Relaxed structures: Pmmn TaNi3(100) on F-43m AlSb(111)B

6 cells of TaNi3(100) on 8 of AlSb(111)B, with [001] along [10-1]; the film is strained by −0.2% and −3.0% in the plane and +1.3% along its normal. The learned potential PET-MAD placed the film on the substrate, for up to three pairs of terminations. DFT then relaxed up to 6 Å on each side of the interface, with the rest of the substrate held and the rest of the film rigid, and the same atoms of each slab alone.

The interface (56 Al, 108 Ni, 56 Sb and 36 Ta atoms), relaxed in r2SCAN+rVV10:
256
Lattice="8.7189 0 0 0 15.1016 0 0 0 50.4" pbc="T T F"
Sb 2.172 6.286 7.225
Sb 6.532 13.837 7.225
Al 2.19 4.05 8.93
Al 0.241 7.42 8.92
Al 4.112 7.411 8.913
Al 6.55 11.601 8.93
Al 4.601 14.97 8.92
Al 8.471 14.961 8.913
Sb 2.174 1.255 9.453
Sb 6.534 8.806 9.453
Al 6.553 3.778 9.852
Al 2.193 11.329 9.852
Sb 6.543 1.227 10.15
Sb 4.341 5.056 10.148
Sb 2.184 8.778 10.15
Sb 8.7 12.607 10.148
Sb 0.039 5.059 10.15
Sb 4.398 12.609 10.15
Al 2.177 1.258 12.417
Al 6.537 8.809 12.417
Al 6.54 1.268 12.784
Al 4.367 5.029 12.786
Al 8.71 5.028 12.787
Al 2.18 8.819 12.784
Al 0.008 12.58 12.786
Al 4.351 12.579 12.787
Sb 0 2.517 13.565
Sb 4.359 2.517 13.565
Sb 2.18 6.292 13.565
Sb 6.539 6.292 13.565
Sb 0 10.068 13.565
Sb 4.359 10.068 13.565
Sb 2.18 13.843 13.565
Sb 6.539 13.843 13.565
Al 0 2.517 16.235
Al 4.359 2.517 16.235
Al 2.18 6.292 16.235
Al 6.539 6.292 16.235
Al 0 10.068 16.235
Al 4.359 10.068 16.235
Al 2.18 13.843 16.235
Al 6.539 13.843 16.235
Sb 0 0 17.125
Sb 4.359 0 17.125
Sb 2.18 3.775 17.125
Sb 6.539 3.775 17.125
Sb 0 7.551 17.125
Sb 4.359 7.551 17.125
Sb 2.18 11.326 17.125
Sb 6.539 11.326 17.125
Al 0 0 19.794
Al 4.359 0 19.794
Al 2.18 3.775 19.794
Al 6.539 3.775 19.794
Al 0 7.551 19.794
Al 4.359 7.551 19.794
Al 2.18 11.326 19.794
Al 6.539 11.326 19.794
Sb 2.18 1.258 20.684
Sb 6.539 1.258 20.684
Sb 0 5.034 20.684
Sb 4.359 5.034 20.684
Sb 2.18 8.809 20.684
Sb 6.539 8.809 20.684
Sb 0 12.585 20.684
Sb 4.359 12.585 20.684
Al 2.18 1.258 23.354
Al 6.539 1.258 23.354
Al 0 5.034 23.354
Al 4.359 5.034 23.354
Al 2.18 8.809 23.354
Al 6.539 8.809 23.354
Al 0 12.585 23.354
Al 4.359 12.585 23.354
Sb 0 2.517 24.244
Sb 4.359 2.517 24.244
Sb 2.18 6.292 24.244
Sb 6.539 6.292 24.244
Sb 0 10.068 24.244
Sb 4.359 10.068 24.244
Sb 2.18 13.843 24.244
Sb 6.539 13.843 24.244
Al 8.621 2.55 26.849
Al 4.249 2.485 26.874
Al 6.506 6.338 26.869
Al 0.155 10.045 26.879
Al 4.495 10.072 26.909
Al 2.166 13.841 26.864
Al 6.51 13.805 26.983
Al 2.151 6.239 27.058
Sb 6.414 3.812 27.623
Sb 8.717 0.045 27.681
Sb 6.734 11.241 27.845
Sb 2.327 11.353 27.778
Sb 4.273 15.096 27.841
Sb 2.076 3.613 27.937
Sb 4.393 7.594 27.885
Sb 8.622 7.591 27.931
Al 0.416 0.741 30.259
Al 6.462 3.855 30.294
Sb 6.451 1.24 30.379
Sb 4.025 5.128 30.41
Sb 0.047 5.174 30.395
Sb 1.998 8.771 30.442
Al 3.727 0.111 30.519
Al 7.423 10.587 30.465
Al 2.51 11.517 30.488
Al 7.53 7.73 30.604
Al 4.659 7.872 30.64
Sb 5.031 12.498 30.626
Sb 0.204 13.008 30.623
Al 2.525 2.733 30.655
Ni 3.68 1.446 32.535
Ni 8.075 1.419 32.503
Ni 8.048 9.023 32.527
Ta 1.558 0.175 32.64
Ni 5.941 2.689 32.58
Ni 3.658 3.864 32.609
Ni 8.029 3.909 32.556
Ni 3.713 6.516 32.571
Ni 8.076 6.494 32.596
Ni 5.963 7.73 32.593
Ni 3.678 8.964 32.564
Ni 8.043 11.531 32.634
Ni 3.722 13.951 32.567
Ni 1.502 2.672 32.741
Ta 1.563 5.192 32.713
Ta 5.881 5.218 32.683
Ni 1.564 7.699 32.697
Ta 5.813 10.22 32.695
Ni 3.695 11.51 32.656
Ni 1.588 12.725 32.685
Ta 5.822 0.124 32.788
Ta 1.46 10.246 32.774
Ni 5.97 12.761 32.844
Ni 8.065 14.005 32.753
Ta 4.505 2.681 34.748
Ni 6.644 3.937 34.725
Ni 0.042 5.195 34.725
Ni 4.398 5.204 34.722
Ni 6.652 6.46 34.745
Ni 6.64 8.975 34.742
Ni 2.288 14.018 34.743
Ni 0.05 0.187 34.751
Ni 4.373 0.17 34.802
Ni 2.285 1.424 34.756
Ni 6.643 1.41 34.754
Ta 0.103 2.685 34.779
Ni 2.289 3.938 34.778
Ni 2.3 6.476 34.752
Ta 0.12 7.722 34.763
Ta 4.495 7.718 34.762
Ni 2.276 8.992 34.774
Ni 0.013 10.233 34.81
Ni 4.384 10.226 34.766
Ni 2.28 11.492 34.801
Ni 6.642 11.462 34.796
Ta 4.478 12.748 34.838
Ta 0.128 12.754 34.817
Ni 6.651 14.012 34.847
Ta 1.465 0.173 36.893
Ta 5.819 0.177 36.914
Ni 3.669 1.442 36.892
Ni 8.03 1.434 36.888
Ni 1.569 2.685 36.903
Ni 5.931 2.69 36.89
Ni 3.675 3.936 36.887
Ni 8.024 3.946 36.886
Ta 1.458 5.203 36.887
Ta 5.813 5.205 36.879
Ni 3.668 6.463 36.887
Ni 8.029 6.466 36.887
Ni 1.563 7.714 36.895
Ni 5.925 7.713 36.895
Ni 3.67 8.959 36.89
Ni 8.022 8.964 36.897
Ta 1.46 10.228 36.913
Ta 5.816 10.225 36.904
Ni 3.671 11.489 36.914
Ni 8.029 11.496 36.913
Ni 1.579 12.755 36.914
Ni 5.939 12.751 36.928
Ni 3.665 14.011 36.909
Ni 8.04 14.014 36.915
Ni 0.005 0.168 39.029
Ni 4.364 0.168 39.029
Ni 2.264 1.421 39.033
Ni 6.623 1.421 39.033
Ta 0.112 2.686 39.025
Ta 4.471 2.686 39.025
Ni 2.264 3.947 39.033
Ni 6.624 3.947 39.033
Ni 0.005 5.202 39.029
Ni 4.364 5.202 39.029
Ni 2.264 6.455 39.033
Ni 6.623 6.455 39.033
Ta 0.112 7.719 39.025
Ta 4.471 7.719 39.025
Ni 2.264 8.981 39.033
Ni 6.624 8.981 39.033
Ni 0.005 10.236 39.029
Ni 4.364 10.236 39.029
Ni 2.264 11.489 39.033
Ni 6.623 11.489 39.033
Ta 0.112 12.753 39.025
Ta 4.471 12.753 39.025
Ni 2.264 14.015 39.033
Ni 6.624 14.015 39.033
Ni 3.673 1.439 41.146
Ni 8.033 1.439 41.146
Ni 3.673 3.93 41.145
Ni 8.033 3.93 41.145
Ni 3.673 6.473 41.146
Ni 8.033 6.473 41.146
Ni 3.673 8.964 41.145
Ni 8.033 8.964 41.145
Ni 3.673 11.507 41.146
Ni 8.033 11.507 41.146
Ni 3.673 13.998 41.145
Ni 8.033 13.998 41.145
Ta 1.458 0.169 41.154
Ta 5.817 0.169 41.154
Ni 1.552 2.685 41.158
Ni 5.912 2.685 41.158
Ta 1.458 5.202 41.154
Ta 5.817 5.202 41.154
Ni 1.552 7.719 41.158
Ni 5.912 7.719 41.158
Ta 1.458 10.236 41.154
Ta 5.817 10.236 41.154
Ni 1.552 12.753 41.158
Ni 5.912 12.753 41.158
Ni 0.044 0.169 43.241
Ni 4.404 0.169 43.241
Ni 2.253 1.383 43.242
Ni 6.612 1.383 43.242
Ta 0.108 2.686 43.189
Ta 4.468 2.686 43.189
Ni 2.253 3.988 43.24
Ni 6.612 3.988 43.24
Ni 0.044 5.202 43.241
Ni 4.404 5.202 43.241
Ni 2.253 6.417 43.242
Ni 6.612 6.417 43.242
Ta 0.108 7.72 43.189
Ta 4.468 7.72 43.189
Ni 2.253 9.022 43.24
Ni 6.612 9.022 43.24
Ni 0.044 10.236 43.241
Ni 4.404 10.236 43.241
Ni 2.253 11.451 43.242
Ni 6.612 11.451 43.242
Ta 0.108 12.754 43.189
Ta 4.468 12.754 43.189
Ni 2.253 14.056 43.24
Ni 6.612 14.056 43.24

The strained slab of Pmmn TaNi3(100) alone (108 Ni and 36 Ta atoms), relaxed in r2SCAN+rVV10:
144
Lattice="8.7189 0 0 0 15.1016 0 0 0 24" pbc="T T F"
Ni 3.699 1.482 6.713
Ni 8.059 1.482 6.713
Ni 1.535 2.68 6.695
Ni 5.895 2.68 6.694
Ni 3.699 3.879 6.713
Ni 8.059 3.879 6.713
Ni 3.699 6.516 6.713
Ni 8.059 6.516 6.713
Ni 1.535 7.714 6.694
Ni 5.895 7.714 6.695
Ni 3.699 8.912 6.713
Ni 8.059 8.913 6.713
Ni 3.699 11.55 6.713
Ni 8.059 11.55 6.713
Ni 1.535 12.748 6.695
Ni 5.895 12.748 6.694
Ni 3.699 13.946 6.713
Ni 8.059 13.946 6.713
Ta 1.48 0.163 6.759
Ta 5.839 0.163 6.759
Ta 1.48 5.197 6.759
Ta 5.839 5.197 6.759
Ta 1.48 10.231 6.759
Ta 5.839 10.231 6.759
Ni 0.021 0.164 8.792
Ni 4.381 0.164 8.793
Ni 2.26 1.409 8.809
Ni 6.619 1.409 8.809
Ta 0.121 2.68 8.799
Ta 4.481 2.68 8.799
Ni 2.26 3.952 8.809
Ni 6.619 3.952 8.809
Ni 0.021 5.197 8.793
Ni 4.381 5.197 8.792
Ni 2.26 6.443 8.809
Ni 6.619 6.443 8.809
Ta 0.121 7.714 8.799
Ta 4.481 7.714 8.799
Ni 2.26 8.986 8.809
Ni 6.619 8.986 8.809
Ni 0.021 10.231 8.793
Ni 4.381 10.231 8.792
Ni 2.26 11.477 8.809
Ni 6.619 11.477 8.809
Ta 0.121 12.748 8.799
Ta 4.481 12.748 8.799
Ni 2.26 14.02 8.809
Ni 6.619 14.02 8.809
Ta 1.461 0.164 10.932
Ta 5.82 0.164 10.932
Ni 3.666 1.428 10.923
Ni 8.025 1.428 10.923
Ni 1.572 2.68 10.933
Ni 5.931 2.68 10.933
Ni 3.666 3.933 10.923
Ni 8.025 3.933 10.923
Ta 1.461 5.197 10.932
Ta 5.82 5.197 10.932
Ni 3.666 6.462 10.923
Ni 8.025 6.462 10.923
Ni 1.572 7.714 10.933
Ni 5.931 7.714 10.933
Ni 3.666 8.967 10.923
Ni 8.025 8.967 10.923
Ta 1.461 10.231 10.932
Ta 5.82 10.231 10.932
Ni 3.666 11.496 10.923
Ni 8.025 11.496 10.923
Ni 1.572 12.748 10.933
Ni 5.931 12.748 10.933
Ni 3.666 14.001 10.923
Ni 8.025 14.001 10.923
Ni 0.009 0.164 13.059
Ni 4.369 0.164 13.059
Ni 2.269 1.417 13.062
Ni 6.628 1.417 13.062
Ta 0.116 2.681 13.055
Ta 4.476 2.681 13.055
Ni 2.269 3.943 13.062
Ni 6.628 3.943 13.062
Ni 0.009 5.198 13.059
Ni 4.369 5.198 13.059
Ni 2.269 6.451 13.062
Ni 6.628 6.451 13.062
Ta 0.116 7.715 13.055
Ta 4.476 7.715 13.055
Ni 2.269 8.977 13.062
Ni 6.628 8.977 13.062
Ni 0.009 10.232 13.059
Ni 4.369 10.232 13.059
Ni 2.269 11.485 13.062
Ni 6.628 11.485 13.062
Ta 0.116 12.749 13.055
Ta 4.476 12.749 13.055
Ni 2.269 14.011 13.062
Ni 6.628 14.011 13.062
Ta 1.462 0.164 15.184
Ta 5.822 0.164 15.184
Ni 3.678 1.435 15.175
Ni 8.037 1.435 15.175
Ni 1.557 2.681 15.188
Ni 5.916 2.681 15.188
Ni 3.678 3.926 15.174
Ni 8.037 3.926 15.174
Ta 1.462 5.198 15.184
Ta 5.822 5.198 15.184
Ni 3.678 6.468 15.175
Ni 8.037 6.468 15.175
Ni 1.557 7.715 15.188
Ni 5.916 7.715 15.188
Ni 3.678 8.96 15.174
Ni 8.037 8.96 15.174
Ta 1.462 10.232 15.184
Ta 5.822 10.232 15.184
Ni 3.678 11.502 15.175
Ni 8.037 11.502 15.175
Ni 1.557 12.748 15.188
Ni 5.916 12.748 15.188
Ni 3.678 13.993 15.174
Ni 8.037 13.993 15.174
Ta 0.113 2.682 17.218
Ta 4.472 2.682 17.218
Ta 0.113 7.715 17.218
Ta 4.472 7.715 17.218
Ta 0.113 12.749 17.218
Ta 4.472 12.749 17.218
Ni 0.049 0.164 17.271
Ni 4.409 0.164 17.271
Ni 2.257 1.379 17.271
Ni 6.617 1.379 17.271
Ni 2.258 3.984 17.27
Ni 6.617 3.984 17.27
Ni 0.049 5.198 17.271
Ni 4.409 5.198 17.271
Ni 2.257 6.413 17.271
Ni 6.617 6.413 17.271
Ni 2.258 9.018 17.27
Ni 6.617 9.018 17.27
Ni 0.049 10.232 17.271
Ni 4.409 10.232 17.271
Ni 2.257 11.446 17.271
Ni 6.617 11.446 17.271
Ni 2.258 14.052 17.27
Ni 6.617 14.052 17.27

The interface (56 Al, 108 Ni, 56 Sb and 36 Ta atoms), relaxed in r2SCAN+rVV10:
256
Lattice="8.7189 0 0 0 15.1016 0 0 0 48" pbc="T T F"
Sb 4.366 0.295 6.769
Al 0.006 2.696 6.812
Sb 2.45 3.615 6.768
Sb 6.287 3.62 6.77
Al 2.02 6.187 6.816
Al 6.704 6.192 6.809
Sb 0.006 7.846 6.769
Al 4.365 10.246 6.812
Sb 1.928 11.171 6.77
Sb 6.809 11.166 6.768
Al 2.344 13.743 6.809
Al 6.379 13.738 6.816
Sb 4.363 7.543 6.902
Sb 0.004 15.094 6.902
Al 4.37 0.004 9.456
Al 2.187 3.78 9.454
Al 6.548 3.781 9.454
Al 0.01 7.555 9.456
Al 2.188 11.332 9.454
Al 6.546 11.33 9.454
Al 0.009 0.005 9.611
Al 4.369 7.556 9.611
Sb 2.207 1.273 10.419
Sb 6.532 1.274 10.419
Sb 0.009 5.04 10.396
Sb 4.367 5.019 10.418
Sb 2.173 8.825 10.419
Sb 6.566 8.823 10.419
Sb 0.007 12.57 10.418
Sb 4.368 12.591 10.396
Al 2.18 1.258 13.073
Al 6.539 1.258 13.073
Al 0 5.034 13.073
Al 4.359 5.034 13.073
Al 2.18 8.809 13.073
Al 6.539 8.809 13.073
Al 0 12.585 13.073
Al 4.359 12.585 13.073
Sb 0 2.517 13.963
Sb 4.359 2.517 13.963
Sb 2.18 6.292 13.963
Sb 6.539 6.292 13.963
Sb 0 10.068 13.963
Sb 4.359 10.068 13.963
Sb 2.18 13.843 13.963
Sb 6.539 13.843 13.963
Al 0 2.517 16.633
Al 4.359 2.517 16.633
Al 2.18 6.292 16.633
Al 6.539 6.292 16.633
Al 0 10.068 16.633
Al 4.359 10.068 16.633
Al 2.18 13.843 16.633
Al 6.539 13.843 16.633
Sb 0 0 17.523
Sb 4.359 0 17.523
Sb 2.18 3.775 17.523
Sb 6.539 3.775 17.523
Sb 0 7.551 17.523
Sb 4.359 7.551 17.523
Sb 2.18 11.326 17.523
Sb 6.539 11.326 17.523
Al 0 0 20.192
Al 4.359 0 20.192
Al 2.18 3.775 20.192
Al 6.539 3.775 20.192
Al 0 7.551 20.192
Al 4.359 7.551 20.192
Al 2.18 11.326 20.192
Al 6.539 11.326 20.192
Sb 2.18 1.258 21.082
Sb 6.539 1.258 21.082
Sb 0 5.034 21.082
Sb 4.359 5.034 21.082
Sb 2.18 8.809 21.082
Sb 6.539 8.809 21.082
Sb 0 12.585 21.082
Sb 4.359 12.585 21.082
Al 2.18 1.258 23.752
Al 6.539 1.258 23.752
Al 0 5.034 23.752
Al 4.359 5.034 23.752
Al 2.18 8.809 23.752
Al 6.539 8.809 23.752
Al 0 12.585 23.752
Al 4.359 12.585 23.752
Sb 4.368 2.511 24.551
Sb 4.377 10.059 24.582
Sb 8.714 10.067 24.596
Sb 2.175 13.845 24.594
Sb 0.011 2.523 24.705
Sb 2.152 6.292 24.658
Sb 6.518 6.302 24.687
Sb 6.544 13.847 24.672
Sb 2.31 12.204 27.066
Al 4.463 2.419 27.159
Al 4.404 10.291 27.226
Al 0.251 10.415 27.214
Al 1.923 6.273 27.325
Al 0.019 2.615 27.418
Al 6.323 6.401 27.378
Al 6.686 13.745 27.354
Sb 2.435 3.715 28.343
Sb 6.385 3.878 28.292
Sb 4.005 7.656 28.308
Sb 8.377 7.899 28.342
Sb 6.669 11.26 28.323
Sb 8.628 0.143 28.519
Sb 4.776 0.152 28.467
Al 2.4 14.241 28.722
Al 0.029 5.133 28.87
Al 2.327 9.995 28.925
Ni 7.795 3.741 30.635
Ni 3.438 1.095 30.656
Ni 7.807 1.159 30.724
Ni 3.443 3.695 30.666
Ni 5.664 4.957 30.671
Ni 3.479 6.18 30.656
Ni 7.821 6.224 30.739
Ni 3.464 8.731 30.654
Ni 7.82 8.741 30.733
Ni 5.667 9.982 30.711
Ni 3.461 11.217 30.708
Ni 7.809 11.192 30.697
Ni 7.828 13.783 30.725
Ni 1.281 14.994 30.707
Ta 1.243 2.426 30.76
Ta 5.573 2.426 30.754
Ni 1.351 4.957 30.763
Ta 1.283 7.486 30.772
Ta 5.635 7.465 30.776
Ta 1.252 12.426 30.775
Ta 5.6 12.49 30.777
Ni 3.447 13.724 30.768
Ni 5.708 15.007 30.767
Ni 1.302 9.968 30.929
Ni 2.016 1.168 32.8
Ni 6.377 1.191 32.824
Ni 4.135 2.423 32.797
Ni 8.496 2.436 32.799
Ni 2.026 3.663 32.815
Ni 6.385 3.673 32.809
Ta 4.247 4.949 32.793
Ta 8.603 4.94 32.838
Ni 2.05 6.205 32.826
Ni 6.402 6.203 32.821
Ni 4.166 7.463 32.815
Ni 8.539 7.467 32.842
Ni 6.401 8.717 32.831
Ta 4.246 9.979 32.82
Ni 6.376 11.269 32.835
Ni 4.139 12.497 32.849
Ni 8.491 12.504 32.814
Ni 2.005 13.754 32.827
Ni 6.379 13.762 32.828
Ni 2.053 8.704 32.873
Ta 8.566 9.994 32.905
Ni 2.03 11.261 32.875
Ta 4.232 15.024 32.857
Ta 8.577 15.021 32.865
Ni 3.422 3.702 34.943
Ni 3.43 6.198 34.948
Ni 3.412 1.172 34.952
Ni 7.776 1.174 34.961
Ta 1.21 2.432 34.955
Ta 5.563 2.438 34.954
Ni 7.778 3.694 34.95
Ni 1.326 4.947 34.965
Ni 5.681 4.948 34.956
Ni 7.783 6.193 34.954
Ta 1.223 7.457 34.971
Ta 5.577 7.462 34.961
Ni 3.434 8.728 34.965
Ni 7.78 8.717 34.977
Ni 1.336 9.98 34.988
Ni 5.688 9.979 34.964
Ni 3.427 11.239 34.966
Ni 7.777 11.247 34.976
Ta 1.21 12.507 34.967
Ta 5.568 12.505 34.968
Ni 3.415 13.77 34.956
Ni 7.776 13.768 34.962
Ni 1.317 15.02 34.971
Ni 5.68 15.023 34.972
Ni 2.016 1.177 37.097
Ni 6.375 1.177 37.097
Ni 4.116 2.431 37.093
Ni 8.475 2.431 37.093
Ni 2.016 3.684 37.097
Ni 6.375 3.684 37.097
Ta 4.223 4.949 37.09
Ta 8.582 4.949 37.09
Ni 2.016 6.21 37.097
Ni 6.375 6.21 37.097
Ni 4.116 7.465 37.093
Ni 8.475 7.465 37.093
Ni 2.016 8.718 37.097
Ni 6.375 8.718 37.097
Ta 4.223 9.982 37.09
Ta 8.582 9.982 37.09
Ni 2.016 11.244 37.097
Ni 6.375 11.244 37.097
Ni 4.116 12.499 37.093
Ni 8.475 12.499 37.093
Ni 2.016 13.752 37.097
Ni 6.375 13.752 37.097
Ta 4.223 15.016 37.09
Ta 8.582 15.016 37.09
Ni 3.425 1.159 39.209
Ni 7.784 1.159 39.209
Ta 1.21 2.432 39.218
Ta 5.569 2.432 39.218
Ni 3.425 3.702 39.21
Ni 7.784 3.702 39.21
Ni 1.304 4.948 39.223
Ni 5.663 4.948 39.223
Ni 3.425 6.193 39.209
Ni 7.784 6.193 39.209
Ta 1.21 7.466 39.218
Ta 5.569 7.466 39.218
Ni 3.425 8.736 39.21
Ni 7.784 8.736 39.21
Ni 1.304 9.982 39.223
Ni 5.663 9.982 39.223
Ni 3.425 11.227 39.209
Ni 7.784 11.227 39.209
Ta 1.21 12.499 39.218
Ta 5.569 12.499 39.218
Ni 3.425 13.77 39.21
Ni 7.784 13.77 39.21
Ni 1.304 15.016 39.223
Ni 5.663 15.016 39.223
Ni 2.005 1.217 41.304
Ni 6.364 1.217 41.304
Ni 4.156 2.432 41.305
Ni 8.515 2.432 41.305
Ni 2.005 3.646 41.306
Ni 6.364 3.646 41.306
Ta 4.219 4.949 41.253
Ta 8.579 4.949 41.253
Ni 2.005 6.251 41.304
Ni 6.364 6.251 41.304
Ni 4.156 7.465 41.305
Ni 8.515 7.465 41.305
Ni 2.005 8.68 41.306
Ni 6.364 8.68 41.306
Ta 4.219 9.983 41.253
Ta 8.579 9.983 41.253
Ni 2.005 11.285 41.304
Ni 6.364 11.285 41.304
Ni 4.156 12.499 41.305
Ni 8.515 12.499 41.305
Ni 2.005 13.714 41.306
Ni 6.364 13.714 41.306
Ta 4.219 15.017 41.253
Ta 8.579 15.017 41.253
